Relaxed structures from a DFT study of these cases:
- the reaction In* + F* + HI(g) → InI* + HF(g) at a top In atom (originally bonded to 3 O and 3 F) on fluorinated bixbyite In2O3(111), with 3.4 F per nm²
- the reaction InI* + 2 F* → In vacancy + InF2I(g) at a top In atom (originally bonded to 3 O and 3 F) on fluorinated bixbyite In2O3(111), with 3.4 F per nm²
- the reaction In* + 3 F* → In vacancy + InF3(g) at a top In atom (originally bonded to 3 O and 3 F) on fluorinated bixbyite In2O3(111), with 3.4 F per nm²
- the reaction In* + 3 F* + HI(g) → In vacancy + InF2I(g) + HF(g) at a top In atom (originally bonded to 3 O and 3 F) on fluorinated bixbyite In2O3(111), with 3.4 F per nm²
- gaseous InF2I
- the reaction In* + F* + SiI4(g) → InI* + SiFI3(g) at a top In atom (originally bonded to 3 O and 3 F) on fluorinated bixbyite In2O3(111), with 3.4 F per nm²
- the reaction In* + 3 F* + SiI4(g) → In vacancy + InF2I(g) + SiFI3(g) at a top In atom (originally bonded to 3 O and 3 F) on fluorinated bixbyite In2O3(111), with 3.4 F per nm²
- a top In atom (originally bonded to 3 O and 3 F) carrying 1 I (the surface has 1 F fewer) on fluorinated bixbyite In2O3(111), with 3.4 F per nm²

They can include metastable forms and reference structures, such as a clean host or a free molecule. Learned potentials proposed many of the starting structures, and made any amorphous part.

A molecule (2 F, 1 I and 1 In atoms), relaxed in r2SCAN+rVV10:
4
pbc="F F F"
In 0.035 0.1 0.004
F -0.053 1.224 1.572
F 0.83 1.036 -1.487
I -0.811 -2.359 -0.089

A molecule (4 F, 2 I and 2 In atoms), relaxed in r2SCAN+rVV10:
8
pbc="F F F"
In 0.439 0.844 -1.351
F -0.863 0.365 -2.69
F -0.76 0.991 0.372
I 2.499 2.428 -1.406
In -0.441 -0.845 1.349
F 0.872 -0.35 2.671
F 0.748 -0.997 -0.38
I -2.494 -2.436 1.435
